Relaxed structures from a DFT study of the aqueous cleavage of the Si-Ge bond of SiH2(GeH3)-GeH3 (a cluster model of SiGe) by water; 3 further explicit waters

They can include metastable forms and fragments. Learned potentials proposed many of the starting structures.

The reactants' complex (2 Ge, 16 H, 4 O and 1 Si atoms, singlet), relaxed in B3LYP-D4 in a continuum of water:
23
pbc="F F F"
Ge 1.395 1.881 1.456
Si 0.699 1.515 -0.802
Ge 2.061 -0.161 -1.828
O -1.807 -0.14 2.062
O 0.144 -1.873 1.186
O -3.13 -0.476 -0.335
O -1.159 -2.185 -1.209
H 2.619 2.82 1.505
H 1.792 0.546 2.119
H 0.266 2.515 2.298
H 0.802 2.785 -1.571
H -0.724 1.089 -0.825
H 2.398 -1.275 -0.817
H 1.343 -0.81 -3.032
H 3.389 0.447 -2.329
H -2.451 -1.065 -0.748
H -1.525 0.782 2.161
H -0.472 -1.2 1.57
H 1.002 -1.426 1.127
H -2.328 -0.163 1.221
H -3.105 0.338 -0.861
H -0.589 -2.094 -0.404
H -0.621 -1.849 -1.941

The products' complex (2 Ge, 16 H, 4 O and 1 Si atoms, singlet), relaxed in B3LYP-D4 in a continuum of water:
23
pbc="F F F"
Ge 1.474 2.201 -1.33
Si -0.892 2.141 -0.957
Ge 1.401 -0.395 1.863
O -1.468 0.592 -0.811
O -2.279 -0.897 1.345
O -0.22 -1.489 -1.886
O -0.879 -3.027 0.287
H 2.276 2.119 -0.016
H 1.914 1.026 -2.23
H 1.863 3.515 -2.042
H -1.573 2.831 -2.088
H -1.256 2.853 0.293
H 1.568 -0.769 0.383
H 2.748 0.1 2.422
H 0.352 0.72 2.003
H -0.37 -2.115 -1.131
H -0.99 -0.154 -1.279
H -2.015 -0.265 0.635
H -1.84 -0.567 2.144
H 0.729 -1.291 -1.864
H 0.945 -1.632 2.659
H -1.382 -2.312 0.75
H -0.105 -3.186 0.849

An intermediate (2 Ge, 16 H, 4 O and 1 Si atoms, singlet), relaxed in B3LYP-D4 in a continuum of water:
23
pbc="F F F"
Ge 2.02 -2.193 -2.511
Si 0.871 -0.158 -1.305
Ge 0.093 -1.665 0.384
O -2.497 1.22 0.154
O -1.965 1.62 2.557
O 0.076 1.3 -0.49
O 0.473 1.807 2.083
H 2.801 -1.767 -3.816
H 1.142 -3.368 -3.092
H 3.144 -3.023 -1.779
H 0.104 0.035 -2.569
H 2.233 0.44 -1.223
H -0.759 -2.786 -0.262
H -0.758 -1.073 1.538
H 1.298 -2.377 1.046
H -1.548 1.217 -0.18
H -2.837 0.325 -0.008
H -2.293 1.444 1.562
H -2.326 2.474 2.853
H 0.423 1.602 1.099
H 0.231 2.127 -0.976
H -0.909 1.718 2.456
H 0.983 1.083 2.479

An intermediate (2 Ge, 16 H, 4 O and 1 Si atoms, singlet), relaxed in B3LYP-D4 in a continuum of water:
23
pbc="F F F"
Ge 1.706 -1.118 0.853
Si 0.862 -1.498 -1.354
Ge -2.723 -1.453 0.681
O -0.915 1.672 1.55
O 2.054 2.448 -1.166
O -0.555 -0.635 -1.609
O -0.451 1.879 -0.957
H 1.972 0.384 1.094
H 0.701 -1.594 1.921
H 3.034 -1.876 1.069
H 1.817 -1.007 -2.376
H 0.613 -2.946 -1.572
H -2.631 -0.382 1.879
H -4.317 -1.515 0.698
H -2.507 -2.712 1.636
H -1.534 0.917 1.658
H -0.088 1.372 1.963
H 2.524 1.798 -0.617
H 2.388 2.305 -2.066
H -1.318 -0.923 -0.993
H -0.523 0.919 -1.289
H -0.646 1.829 0.056
H 0.535 2.137 -1.059
